Relaxed point defects in Ca3Cd2O5 (R-3m)

Each is one defect in a periodic cell, named by the atoms that it adds and removes. Nearby atoms may have rearranged, and its site needn't be the most stable one. Unless it was free, the lattice is the bulk crystal's, which may come from another functional.

F in place of one O atom (Ca27Cd18FO44, charge +1), loosely relaxed in r2SCAN+rVV10:
90
Lattice="-10.1182 0 0 -5.0591 8.7626 0 -3.3727 1.9472 -13.4742" pbc="T T T"
O -13.49 5.858 -12.178
O -15.16 8.749 -12.177
O -11.819 8.75 -12.177
O -11.826 2.906 -12.105
O -8.431 2.91 -12.146
O -5.036 2.906 -12.107
O -10.125 5.844 -12.144
O -6.738 5.843 -12.144
O -8.431 8.784 -12.103
Cd -13.489 3.985 -10.859
Cd -16.782 9.69 -10.858
Cd -10.195 9.689 -10.859
Cd -10.112 3.895 -10.802
Cd -6.747 3.894 -10.803
Cd -15.173 6.816 -10.807
Cd -11.806 6.816 -10.807
Cd -8.43 6.81 -10.801
Cd -13.489 9.732 -10.808
O -10.145 1.94 -9.46
O -6.712 1.941 -9.46
O -11.823 4.845 -9.459
O -5.036 4.845 -9.456
O -13.487 7.79 -9.464
O -10.107 7.82 -9.457
O -6.75 7.82 -9.458
O -8.426 4.867 -9.446
F -3.372 1.948 -9.316
Ca -11.758 2.944 -8.081
Ca -8.431 2.908 -8.129
Ca -5.104 2.944 -8.078
Ca -13.488 5.841 -8.121
Ca -10.123 5.842 -8.132
Ca -6.737 5.848 -8.129
Ca -8.427 8.71 -8.082
Ca -15.176 8.761 -8.119
Ca -11.805 8.762 -8.12
O -1.694 0.98 -6.753
O -10.114 3.896 -6.753
O -6.75 3.896 -6.755
O -3.371 3.885 -6.754
O -8.435 6.81 -6.754
O -10.109 9.737 -6.755
O -15.173 6.814 -6.748
O -11.803 6.815 -6.749
O -13.489 9.732 -6.746
Ca -8.429 4.869 -5.352
Ca -6.744 7.782 -5.351
Ca -10.112 1.947 -5.348
Ca -6.749 1.948 -5.348
Ca -3.376 1.946 -5.345
Ca -11.802 4.874 -5.344
Ca -5.064 4.872 -5.347
Ca -13.49 7.787 -5.347
Ca -10.12 7.785 -5.344
O -11.804 2.916 -4.037
O -8.434 2.916 -4.035
O -5.062 2.92 -4.033
O -13.495 5.837 -4.037
O -10.119 5.838 -4.034
O -6.745 5.841 -4.033
O -15.181 8.76 -4.037
O -11.806 8.762 -4.037
O -8.43 8.758 -4.035
Cd -8.432 0.968 -2.682
Cd -5.056 0.976 -2.685
Cd -1.685 0.972 -2.681
Cd -10.116 3.89 -2.686
Cd -6.744 3.893 -2.685
Cd -3.374 3.89 -2.684
Cd -11.808 6.816 -2.687
Cd -8.428 6.814 -2.686
Cd -5.055 6.817 -2.681
O -10.115 1.944 -1.321
O -6.743 1.946 -1.325
O -3.369 1.946 -1.321
O -11.809 4.865 -1.339
O -8.422 4.864 -1.338
O -5.055 4.869 -1.324
O -13.488 7.79 -1.32
O -10.117 7.798 -1.34
O -6.739 7.79 -1.322
Ca -11.806 2.924 -0.021
Ca -8.424 2.923 -0.022
Ca -5.058 2.92 -0.002
Ca -13.489 5.836 -0.02
Ca -10.116 5.841 -0.034
Ca -6.743 5.836 -0.022
Ca -15.174 8.759 -0.005
Ca -11.798 8.764 -0.019
Ca -8.435 8.761 -0.021

F in place of one O atom (Ca27Cd18FO44, charge -1), loosely relaxed in r2SCAN+rVV10:
90
Lattice="-10.1182 0 0 -5.0591 8.7626 0 -3.3727 1.9472 -13.4742" pbc="T T T"
Ca -3.374 1.947 -13.464
Ca -8.43 4.869 -13.462
Ca -13.49 7.789 -13.449
O -11.713 2.975 -12.294
O -5.15 2.974 -12.292
O -8.432 8.657 -12.293
O -8.429 2.916 -12.158
O -10.122 5.846 -12.159
O -6.738 5.845 -12.156
O -13.491 5.826 -12.136
O -15.188 8.768 -12.134
O -11.791 8.769 -12.136
Cd -13.487 3.75 -10.826
Cd -10.14 3.881 -10.813
Cd -6.722 3.88 -10.811
Cd -15.185 6.809 -10.789
Cd -11.794 6.81 -10.791
Cd -8.432 6.843 -10.811
Cd -13.489 9.748 -10.79
Cd -16.987 9.811 -10.823
Cd -9.993 9.809 -10.822
O -10.112 1.958 -9.416
O -6.751 1.958 -9.414
O -11.792 4.867 -9.413
O -8.43 4.869 -9.438
O -5.073 4.866 -9.408
O -13.492 7.787 -9.44
O -10.111 7.777 -9.412
O -6.754 7.777 -9.407
F -3.371 1.95 -8.787
Ca -8.433 2.925 -8.111
Ca -13.491 5.834 -8.131
Ca -10.114 5.838 -8.115
Ca -6.748 5.841 -8.116
Ca -15.183 8.765 -8.131
Ca -11.8 8.764 -8.132
Ca -11.72 2.969 -8.033
Ca -5.144 2.969 -8.034
Ca -8.431 8.665 -8.036
O -8.433 0.977 -6.723
O -13.489 3.929 -6.693
O -10.093 3.909 -6.69
O -6.771 3.908 -6.692
O -11.801 6.813 -6.724
O -8.432 6.786 -6.69
O -5.063 6.814 -6.724
O -16.835 9.719 -6.691
O -10.148 9.717 -6.694
Ca -3.375 1.948 -5.369
Ca -13.493 7.789 -5.365
Ca -10.11 1.94 -5.33
Ca -6.756 1.939 -5.335
Ca -11.806 4.881 -5.334
Ca -8.43 4.867 -5.32
Ca -5.058 4.882 -5.335
Ca -10.129 7.783 -5.335
Ca -6.735 7.785 -5.33
O -11.809 2.919 -4.033
O -8.433 2.914 -4.015
O -5.062 2.919 -4.047
O -13.493 5.848 -4.025
O -10.123 5.841 -4.021
O -6.743 5.841 -4.015
O -15.172 8.756 -4.022
O -11.814 8.756 -4.026
O -8.435 8.762 -4.034
Cd -8.431 0.968 -2.661
Cd -5.058 0.979 -2.687
Cd -1.689 0.976 -2.672
Cd -10.121 3.895 -2.677
Cd -6.74 3.891 -2.679
Cd -3.377 3.89 -2.687
Cd -11.807 6.816 -2.675
Cd -8.434 6.817 -2.678
Cd -5.054 6.817 -2.661
O -10.118 1.954 -1.353
O -6.726 1.956 -1.356
O -3.387 1.958 -1.358
O -5.056 4.851 -1.357
O -6.749 7.79 -1.354
O -11.792 4.876 -1.348
O -8.444 4.878 -1.347
O -13.483 7.787 -1.344
O -10.116 7.777 -1.347
Ca -11.805 2.936 -0.02
Ca -8.43 2.937 -0.022
Ca -13.477 5.832 -0.017
Ca -6.757 5.834 -0.022
Ca -11.788 8.755 -0.018
Ca -8.443 8.756 -0.021

F in place of one O atom (Ca27Cd18FO44, atomic moments summing to 0.7 μB), loosely relaxed in r2SCAN+rVV10:
90
Lattice="-10.1182 0 0 -5.0591 8.7626 0 -3.3727 1.9472 -13.4742" pbc="T T T"
Ca -3.372 1.946 -13.472
Ca -6.744 7.789 -13.471
Ca -15.177 10.708 -13.471
Ca -15.132 4.893 -13.422
Ca -8.476 4.893 -13.422
Ca -11.804 10.657 -13.423
O -11.804 2.923 -12.152
O -8.426 2.922 -12.154
O -5.063 2.922 -12.154
O -6.745 5.835 -12.154
O -15.173 8.759 -12.152
O -8.434 8.76 -12.152
O -13.48 5.845 -12.147
O -10.127 5.846 -12.147
O -11.803 8.75 -12.147
Cd -13.483 3.888 -10.789
Cd -10.122 3.889 -10.789
Cd -6.743 3.893 -10.79
Cd -15.176 6.822 -10.789
Cd -11.802 6.815 -10.791
Cd -8.428 6.823 -10.79
Cd -16.862 9.736 -10.799
Cd -13.495 9.733 -10.789
Cd -10.109 9.734 -10.789
O -10.117 1.947 -9.441
O -6.741 1.946 -9.444
O -3.367 1.946 -9.439
O -11.801 4.866 -9.44
O -8.429 4.87 -9.447
O -5.054 4.868 -9.444
O -13.488 7.79 -9.439
O -10.112 7.791 -9.439
O -6.742 7.792 -9.441
Ca -11.802 2.918 -8.123
Ca -8.429 2.922 -8.129
Ca -5.055 2.919 -8.125
Ca -13.488 5.839 -8.129
Ca -10.113 5.838 -8.129
Ca -6.744 5.839 -8.129
Ca -15.177 8.761 -8.125
Ca -11.801 8.761 -8.129
Ca -8.427 8.762 -8.123
O -8.429 0.979 -6.752
O -11.796 6.81 -6.752
O -5.062 6.81 -6.751
O -11.804 0.974 -6.738
O -5.055 0.974 -6.741
O -13.489 3.892 -6.74
O -10.116 3.893 -6.741
O -6.743 3.893 -6.743
O -8.429 6.814 -6.741
Ca -10.112 1.949 -5.367
Ca -6.748 1.948 -5.368
Ca -3.372 1.948 -5.352
Ca -11.799 4.871 -5.368
Ca -8.43 4.868 -5.353
Ca -5.062 4.87 -5.368
Ca -13.487 7.788 -5.374
Ca -10.117 7.784 -5.368
Ca -6.744 7.784 -5.368
O -13.49 5.857 -4.068
O -15.16 8.75 -4.069
O -11.818 8.751 -4.069
O -11.815 2.914 -4.02
O -8.43 2.914 -4.044
O -5.047 2.914 -4.018
O -10.122 5.843 -4.043
O -6.739 5.843 -4.042
O -8.431 8.773 -4.018
Cd -5.13 0.932 -2.737
Cd -1.614 0.932 -2.738
Cd -8.43 0.974 -2.682
Cd -10.118 3.892 -2.682
Cd -6.744 3.892 -2.682
Cd -3.372 3.974 -2.737
Cd -11.802 6.814 -2.682
Cd -8.432 6.815 -2.682
Cd -5.059 6.813 -2.682
O -10.145 1.943 -1.322
O -6.719 1.943 -1.32
O -11.82 4.846 -1.32
O -5.044 4.846 -1.318
O -8.431 4.868 -1.321
O -13.491 7.787 -1.332
O -10.107 7.812 -1.32
O -6.756 7.811 -1.319
F -3.373 1.947 -1.143
Ca -8.431 2.919 -0.006
Ca -10.118 5.841 -0.006
Ca -6.743 5.841 -0.007

F in place of one O atom (Ca27Cd18FO44, charge +1), relaxed in HSE06:
90
Lattice="-10.1182 0 0 -5.0591 8.7626 0 -3.3727 1.9472 -13.4742" pbc="T T T"
O -11.806 2.918 -12.149
O -8.434 2.917 -12.138
O -5.059 2.916 -12.137
O -13.491 5.836 -12.144
O -10.119 5.837 -12.146
O -6.748 5.838 -12.138
O -15.178 8.758 -12.148
O -11.805 8.758 -12.144
O -8.434 8.757 -12.149
Cd -13.484 3.898 -10.809
Cd -10.123 3.898 -10.81
Cd -6.745 3.892 -10.801
Cd -15.168 6.815 -10.81
Cd -11.804 6.813 -10.797
Cd -8.439 6.814 -10.809
Cd -16.863 9.733 -10.81
Cd -13.488 9.725 -10.81
Cd -10.12 9.725 -10.809
O -10.121 1.942 -9.445
O -3.363 1.942 -9.443
O -6.743 1.965 -9.412
O -11.801 4.862 -9.441
O -8.413 4.858 -9.413
O -5.071 4.859 -9.413
O -13.493 7.791 -9.441
O -10.11 7.791 -9.441
O -6.742 7.795 -9.443
Ca -8.496 2.881 -8.176
Ca -4.993 2.882 -8.178
Ca -6.744 5.913 -8.176
Ca -11.802 2.917 -8.119
Ca -13.489 5.839 -8.123
Ca -10.116 5.839 -8.124
Ca -15.177 8.76 -8.118
Ca -11.803 8.76 -8.123
Ca -8.429 8.759 -8.119
O -8.417 0.993 -6.74
O -5.07 0.994 -6.741
O -10.09 3.893 -6.738
F -6.745 3.891 -6.739
O -3.398 3.89 -6.741
O -11.803 6.812 -6.738
O -8.418 6.789 -6.738
O -5.071 6.789 -6.74
O -6.745 9.734 -6.741
Ca -10.117 1.944 -5.356
Ca -3.373 1.944 -5.355
Ca -11.805 4.866 -5.36
Ca -13.489 7.785 -5.361
Ca -10.118 7.787 -5.36
Ca -6.744 7.786 -5.356
Ca -6.745 1.87 -5.302
Ca -8.494 4.901 -5.301
Ca -4.993 4.902 -5.303
O -8.417 2.924 -4.066
O -5.076 2.925 -4.066
O -6.746 5.818 -4.066
O -11.806 2.921 -4.038
O -13.486 5.84 -4.034
O -10.126 5.841 -4.036
O -15.173 8.754 -4.038
O -11.806 8.75 -4.035
O -8.438 8.754 -4.038
Cd -8.439 0.968 -2.669
Cd -5.049 0.968 -2.669
Cd -1.685 0.97 -2.681
Cd -10.123 3.885 -2.67
Cd -6.744 3.891 -2.677
Cd -3.365 3.885 -2.669
Cd -11.803 6.812 -2.668
Cd -8.428 6.82 -2.67
Cd -5.059 6.82 -2.669
O -10.116 1.946 -1.334
O -6.741 1.945 -1.341
O -3.37 1.946 -1.332
O -11.801 4.865 -1.329
O -8.429 4.867 -1.341
O -5.054 4.866 -1.341
O -13.488 7.788 -1.33
O -10.114 7.788 -1.329
O -6.743 7.788 -1.335
Ca -8.43 2.918 -0.005
Ca -5.058 2.918 -0.002
Ca -1.686 2.918 0.001
Ca -10.117 5.839 -0.004
Ca -6.744 5.838 -0.006
Ca -3.372 5.838 -0.002
Ca -11.803 8.76 -0.002
Ca -8.431 8.76 0.001
Ca -5.058 8.76 0
